Relaxed structures from a DFT study of one Au atom on free-standing monolayer h-BN with a single N vacancy

They can include metastable forms and reference structures, such as a clean host or a free molecule. Learned potentials proposed many of the starting structures, and made any amorphous part.

A slab (AuB36N35), relaxed in r2SCAN+rVV10:
72
Lattice="14.9964 0 0 -7.4982 12.9873 0 0 0 14" pbc="T T F"
B 6.225 0.711 6.038
B 8.736 0.711 6.038
N 6.227 2.154 6.046
N 8.733 2.154 6.049
B 7.48 2.875 6.048
N 2.475 4.309 6.044
N 4.978 4.317 6.045
N 7.48 4.319 6.049
B -1.267 5.04 6.045
B 1.231 5.04 6.037
B 3.727 5.036 6.036
B 6.229 5.041 6.046
B 11.233 5.037 6.049
N -1.268 6.483 6.025
N 1.232 6.483 6.017
N 3.732 6.483 6.024
N 6.231 6.487 6.045
N 11.229 6.484 6.039
B -2.518 7.205 6.029
B -0.018 7.205 6.016
B 2.482 7.205 6.016
B 4.983 7.211 6.034
B 9.978 7.211 6.047
N -2.519 8.649 6.024
N -0.018 8.649 6.008
N 2.483 8.649 6.01
N 4.987 8.659 6.038
B -3.768 9.371 6.041
B -1.268 9.371 6.015
B 1.233 9.371 6.008
B 3.733 9.372 6.027
N -3.768 10.813 6.048
N -1.268 10.814 6.017
N 1.233 10.815 6.012
N 3.733 10.814 6.038
B -2.519 11.535 6.035
B -0.018 11.535 6.017
B 2.484 11.535 6.029
N -2.53 12.977 6.043
N -0.018 12.979 6.027
N 2.494 12.978 6.042
B 3.71 0.708 6.076
B 11.25 0.709 6.08
N 1.209 2.133 6.116
N 3.72 2.149 6.076
N 11.239 2.149 6.086
N 13.75 2.136 6.128
B -0.018 2.881 6.097
B 2.468 2.861 6.077
B 4.974 2.873 6.055
B 9.985 2.873 6.063
B 12.491 2.862 6.089
N -0.018 4.319 6.052
N 9.982 4.317 6.055
N 12.485 4.31 6.056
B 8.731 5.041 6.051
N 8.729 6.487 6.053
B 7.48 7.212 6.059
N 7.48 8.66 6.082
N 9.974 8.658 6.051
B 6.238 9.389 6.077
B 8.724 9.388 6.085
N 6.238 10.843 6.118
N 8.724 10.841 6.124
B -5.014 11.532 6.092
B 4.979 11.533 6.088
N -5.048 12.969 6.112
N 5.011 12.97 6.117
B 1.185 0.686 6.236
B 13.772 0.69 6.253
B 7.482 11.58 6.258
Au 7.479 12.969 7.992

A slab (AuB36N35), relaxed in r2SCAN+rVV10:
72
Lattice="14.9964 0 0 -7.4982 12.9873 0 0 0 14" pbc="T T F"
Au 14.921 0.043 5.94
B 13.646 0.779 7.39
N 12.483 0.011 7.718
N 13.73 2.171 7.718
B 11.232 0.732 7.839
N 11.231 2.174 7.838
B 12.48 2.893 7.839
N 9.994 0.006 7.942
B 1.182 0.586 7.94
N 8.736 2.17 7.945
B -0.014 2.858 7.901
B 9.983 2.894 7.912
N 9.987 4.337 7.945
N 12.49 4.329 7.942
N -6.224 10.842 7.943
B 5.015 11.57 7.901
B 7.581 11.67 7.939
N -5.004 12.956 7.943
N 7.497 -0.001 7.982
B 3.738 0.706 7.967
B 6.243 0.719 7.979
B 8.742 0.726 7.959
N 1.195 2.073 8
N 3.729 2.145 7.999
N 6.235 2.163 7.983
B 2.459 2.83 8.019
B 4.98 2.879 8.001
B 7.484 2.89 7.97
N -0.005 4.304 7.987
N 2.481 4.291 8.041
N 4.987 4.324 8.019
N 7.487 4.335 7.98
B -1.25 5.038 7.976
B 1.244 5.03 8.036
B 3.734 5.036 8.04
B 6.237 5.057 8.007
B 8.737 5.06 7.97
B 11.24 5.053 7.958
N -3.75 6.495 7.981
N -1.244 6.482 8.008
N 6.247 6.505 8.019
N 8.742 6.505 7.982
B -2.493 7.206 7.994
B 0.008 7.205 8.034
B 5.004 7.235 8.04
B 7.495 7.234 8
B 9.997 7.221 7.978
N -2.486 8.648 7.992
N -4.993 8.664 7.971
N 0.013 8.65 8.032
N 5.022 8.692 8.041
N 7.504 8.685 7.998
B -3.734 9.368 7.973
B -1.236 9.371 8.005
B 1.262 9.378 8.035
B 3.763 9.394 8.036
B 6.276 9.442 8.019
B 8.756 9.397 7.967
N -3.723 10.807 7.963
N -1.234 10.816 7.992
N 1.263 10.823 8.009
N 3.768 10.839 7.987
N 6.3 10.915 8
B -4.962 11.523 7.952
B -2.482 11.536 7.974
B 0.011 11.542 7.995
B 2.51 11.549 7.977
N -2.502 12.979 7.971
N 1.255 6.48 8.056
N 3.752 6.492 8.054
B 2.504 7.212 8.06
N 2.514 8.66 8.056

A slab (AuB36N35), relaxed in r2SCAN+rVV10:
72
Lattice="14.9964 0 0 -7.4982 12.9873 0 0 0 14" pbc="T T F"
Au 7.495 12.984 6.016
B 7.497 11.59 7.744
B 1.202 0.698 7.77
B 13.791 0.698 7.767
B 3.727 0.718 7.927
B 11.267 0.718 7.93
N -1.229 2.145 7.892
N 1.226 2.145 7.894
N 3.737 2.159 7.927
N 11.256 2.159 7.928
B -0.001 2.891 7.918
B 2.485 2.871 7.928
B 4.991 2.883 7.944
B 10.002 2.883 7.946
B 12.509 2.872 7.927
N 6.248 6.497 7.949
N 8.746 6.497 7.948
B 7.497 7.222 7.937
N -5.006 8.669 7.949
N 7.497 8.669 7.915
B 6.254 9.398 7.919
B 8.74 9.398 7.915
N -6.257 10.851 7.878
N 6.254 10.852 7.882
B -4.998 11.543 7.91
B 4.996 11.543 7.914
N -5.032 12.979 7.893
N 5.029 12.979 7.895
N 4.984 0 7.955
N 7.497 0.001 7.969
N 10.009 0 7.96
B 6.241 0.721 7.959
B 8.753 0.721 7.962
N 6.244 2.164 7.952
N 8.75 2.164 7.954
B 7.497 2.885 7.953
N -2.494 4.319 7.958
N -0.001 4.33 7.959
N 2.492 4.319 7.959
N 4.995 4.327 7.952
N 7.497 4.329 7.95
N 9.999 4.327 7.953
B -1.251 5.05 7.966
B 1.248 5.05 7.966
B 3.744 5.046 7.96
B 11.25 5.047 7.96
B 6.246 5.051 7.951
B 8.748 5.051 7.951
N -1.252 6.493 7.978
N 1.249 6.493 7.979
N 3.749 6.493 7.968
N 11.245 6.494 7.966
B -2.501 7.215 7.973
B -0.001 7.215 7.981
B 2.499 7.215 7.976
B 4.999 7.221 7.958
B 9.994 7.221 7.955
N -2.502 8.659 7.974
N -0.001 8.659 7.984
N 2.5 8.659 7.979
N 5.003 8.669 7.954
B -3.752 9.381 7.958
B -1.252 9.381 7.978
B 1.249 9.381 7.981
B 3.749 9.382 7.964
N -3.752 10.824 7.951
N -1.252 10.824 7.975
N 1.25 10.825 7.979
N 3.749 10.824 7.958
B -2.503 11.545 7.961
B -0.001 11.545 7.975
B 2.5 11.545 7.967

A slab (AuB36N35), relaxed in r2SCAN+rVV10:
72
Lattice="14.9964 0 0 -7.4982 12.9873 0 0 0 14" pbc="T T F"
Au 7.483 12.91 5.945
B 7.481 11.417 7.369
N 6.233 10.796 7.697
N 8.728 10.796 7.701
N 7.48 8.631 7.826
B 6.233 9.352 7.823
B 8.728 9.352 7.828
B 7.48 7.19 7.915
N 4.984 8.644 7.929
N 9.976 8.644 7.942
B -5.049 11.539 7.895
B 5.013 11.539 7.891
B 1.076 0.724 7.963
B 3.661 0.706 8.032
B 6.21 0.708 8.049
B 11.299 0.706 8.036
B 13.884 0.724 7.966
N 3.704 2.149 8.024
N 6.221 2.149 8.04
N 8.74 2.149 8.044
N 11.257 2.148 8.034
N -1.238 2.169 7.985
N 1.202 2.169 7.979
B -0.018 2.922 7.997
B 2.462 2.877 8.002
B 4.965 2.866 8.026
B 7.48 2.865 8.032
B 9.995 2.866 8.035
B 12.499 2.877 8.012
N 2.473 4.324 8.008
N 4.973 4.311 8.008
N 7.48 4.308 8.008
N 9.987 4.311 8.022
N 12.487 4.324 8.023
N -0.018 4.353 8.014
B 3.726 5.04 8.005
B 6.227 5.028 7.991
B 8.733 5.029 7.999
B 11.234 5.04 8.021
B -1.27 5.063 8.023
B 1.234 5.063 8.014
N -1.27 6.504 8.03
N 1.234 6.504 8.021
N 3.73 6.485 7.995
N 6.229 6.472 7.953
N 8.731 6.472 7.962
N 11.23 6.485 8.013
B -2.522 7.219 8.02
B -0.018 7.224 8.03
B 2.486 7.219 8.007
B 4.982 7.2 7.96
B 9.979 7.2 7.974
N -2.525 8.662 8.016
N -0.018 8.666 8.038
N 2.488 8.662 8.004
B -3.778 9.379 7.975
B -1.273 9.384 8.036
B 1.237 9.384 8.03
B 3.742 9.379 7.963
N -3.791 10.824 7.979
N -1.277 10.827 8.049
N 1.241 10.827 8.045
N 3.756 10.824 7.972
B -2.538 11.542 8.032
B 2.502 11.542 8.028
N -5.126 12.977 8.009
N -2.56 12.982 8.044
N 2.524 12.982 8.045
N 5.09 12.977 8.01
B 8.75 0.708 8.05
B -0.018 11.542 8.053
N -0.018 12.983 8.055

A slab (AuB36N35), relaxed in r2SCAN+rVV10:
72
Lattice="14.9964 0 0 -7.4982 12.9873 0 0 0 14" pbc="T T F"
N 1.314 2.247 5.682
B 2.558 2.943 5.685
N 0.03 4.403 5.713
N 2.542 4.379 5.674
B 1.28 5.099 5.712
N 3.788 2.186 5.788
B 0.025 2.969 5.753
B 3.787 5.075 5.809
N 1.267 6.534 5.811
B 3.767 0.746 5.928
N -1.177 2.266 5.947
B 5.038 2.899 5.87
N 5.035 4.342 5.873
B -1.235 5.08 5.88
N -1.245 6.526 5.919
N 3.771 6.51 5.922
B 0.006 7.239 5.902
B 2.515 7.229 5.926
N 2.5 0.034 6.04
N 5.006 0.017 6.008
B 6.262 0.732 6.029
B 1.332 0.854 5.981
N 6.281 2.172 5.985
N -2.474 4.344 6.036
B 6.281 5.049 6.021
B -2.494 7.235 6.048
N -0.002 8.68 6.002
N 7.506 0.006 6.124
B 7.534 2.886 6.086
B 12.577 2.885 6.141
N 7.531 4.326 6.086
B 11.279 5.054 6.121
N -3.734 6.503 6.12
N 6.27 6.488 6.123
B 5.014 7.201 6.112
N -2.505 8.682 6.094
N 2.499 8.661 6.08
B -1.255 9.397 6.063
B 1.247 9.385 6.092
N -1.259 10.84 6.089
B -2.512 11.563 6.087
B -0.007 11.553 6.135
B 8.752 0.723 6.236
N 8.783 2.16 6.208
N 10.035 4.315 6.18
B 8.783 5.039 6.156
N 8.771 6.485 6.203
B 7.518 7.199 6.244
B 10.014 7.217 6.203
B -3.756 9.399 6.189
N 1.243 10.826 6.203
N -3.772 10.85 6.174
B -5.027 11.574 6.244
B 10.049 2.87 6.26
N 4.992 8.626 6.313
N -4.996 8.663 6.265
B 3.739 9.343 6.291
N 11.308 2.137 6.402
N 7.504 8.636 6.404
B 8.752 9.371 6.399
B 2.479 11.528 6.394
N 2.489 12.977 6.424
B 6.236 9.313 6.508
N 3.715 10.772 6.505
N 8.734 10.822 6.479
Au 14.468 0.396 6.554
B 11.199 0.723 6.65
B 7.466 11.458 6.706
N 6.206 10.726 6.792
B 4.932 11.411 6.844
N 4.814 12.86 7.216
B 13.019 0.336 8.326
